Relaxed structures: Fm-3m Na2S(110) on F-43m BAs(110)

1 cell of Na2S(110) on 2 of BAs(110), with [1-10] along [001]; the film is strained by +4.4% and +4.4% in the plane and −2.5% along its normal. The learned potential PET-MAD placed the film on the substrate, for up to three pairs of terminations. DFT then relaxed up to 6 Å on each side of the interface, with the rest of the substrate held and the rest of the film rigid, and the same atoms of each slab alone.

The interface (28 As, 28 B, 16 Na and 8 S atoms), relaxed in r2SCAN+rVV10:
80
Lattice="0 4.7805 0 -6.7606 0 0 0 0 53.76" pbc="T T F"
As -3.384 1.116 7.109
As -0.004 1.116 7.109
B -5.073 2.119 7.636
B -1.693 2.119 7.636
B -3.381 4.776 8.935
B -0.001 4.776 8.935
As -5.071 3.611 8.951
As -1.69 3.611 8.951
As -6.758 1.188 10.637
As -3.378 1.188 10.637
B -5.068 2.383 10.654
B -1.688 2.383 10.654
B -3.38 0 12.329
B 0 0 12.329
As -5.07 3.585 12.329
As -1.69 3.585 12.329
As -3.38 1.195 14.019
As 0 1.195 14.019
B -5.07 2.39 14.019
B -1.69 2.39 14.019
B -3.38 0 15.709
B 0 0 15.709
As -5.07 3.585 15.709
As -1.69 3.585 15.709
As -3.38 1.195 17.4
As 0 1.195 17.4
B -5.07 2.39 17.4
B -1.69 2.39 17.4
B -3.38 0 19.09
B 0 0 19.09
As -5.07 3.585 19.09
As -1.69 3.585 19.09
As -3.38 1.195 20.78
As 0 1.195 20.78
B -5.07 2.39 20.78
B -1.69 2.39 20.78
B -3.38 0 22.47
B 0 0 22.47
As -5.07 3.585 22.47
As -1.69 3.585 22.47
As -3.38 1.195 24.16
As 0 1.195 24.16
B -5.07 2.39 24.16
B -1.69 2.39 24.16
As -5.084 3.584 25.841
As -1.675 3.582 25.847
B -3.379 4.749 25.819
B 0 0.011 25.878
As -3.379 1.239 27.488
B -5.077 2.382 27.5
B -1.674 2.382 27.516
As -6.756 1.186 27.625
B -3.402 4.519 28.79
As -5.066 3.516 29.267
As -1.734 3.53 29.272
B -6.751 4.724 29.328
Na -3.776 1.692 30.912
S -6.576 0.557 31.204
Na -0.757 2.873 31.741
Na -4.825 0.015 33.325
Na -1.568 0.251 33.524
S -3.051 2.561 33.478
S -6.448 0.134 35.655
Na -4.783 2.525 35.656
Na -1.354 2.525 35.656
Na -4.734 0.134 37.887
Na -1.402 0.135 37.888
S -3.067 2.525 37.887
S -6.448 0.134 40.118
Na -4.783 2.525 40.119
Na -1.354 2.525 40.118
Na -4.734 0.134 42.349
S -3.067 2.525 42.349
Na -1.402 0.135 42.35
Na -4.787 2.525 44.56
Na -1.356 2.524 44.562
S -6.45 0.136 44.652
Na -4.565 0.137 46.73
Na -1.587 0.136 46.729
S -3.071 2.526 46.706

The strained slab of Fm-3m Na2S(110) alone (16 Na and 8 S atoms), relaxed in r2SCAN+rVV10:
24
Lattice="0 4.7805 0 -6.7606 0 0 0 0 28.8" pbc="T T F"
S -6.441 0.15 6.698
Na -4.957 2.539 6.675
Na -1.172 2.542 6.674
Na -4.721 0.145 8.84
Na -1.396 0.149 8.842
S -3.058 2.54 8.752
S -6.435 0.15 11.051
Na -4.77 2.54 11.052
Na -1.341 2.54 11.051
Na -4.721 0.149 13.283
Na -1.389 0.15 13.284
S -3.055 2.54 13.283
S -6.435 0.15 15.514
Na -4.77 2.54 15.515
Na -1.341 2.54 15.514
Na -4.721 0.149 17.745
Na -1.389 0.15 17.746
S -3.055 2.54 17.745
S -6.438 0.151 20.048
Na -4.774 2.54 19.956
Na -1.343 2.539 19.958
Na -4.552 0.152 22.126
Na -1.574 0.151 22.125
S -3.058 2.542 22.102
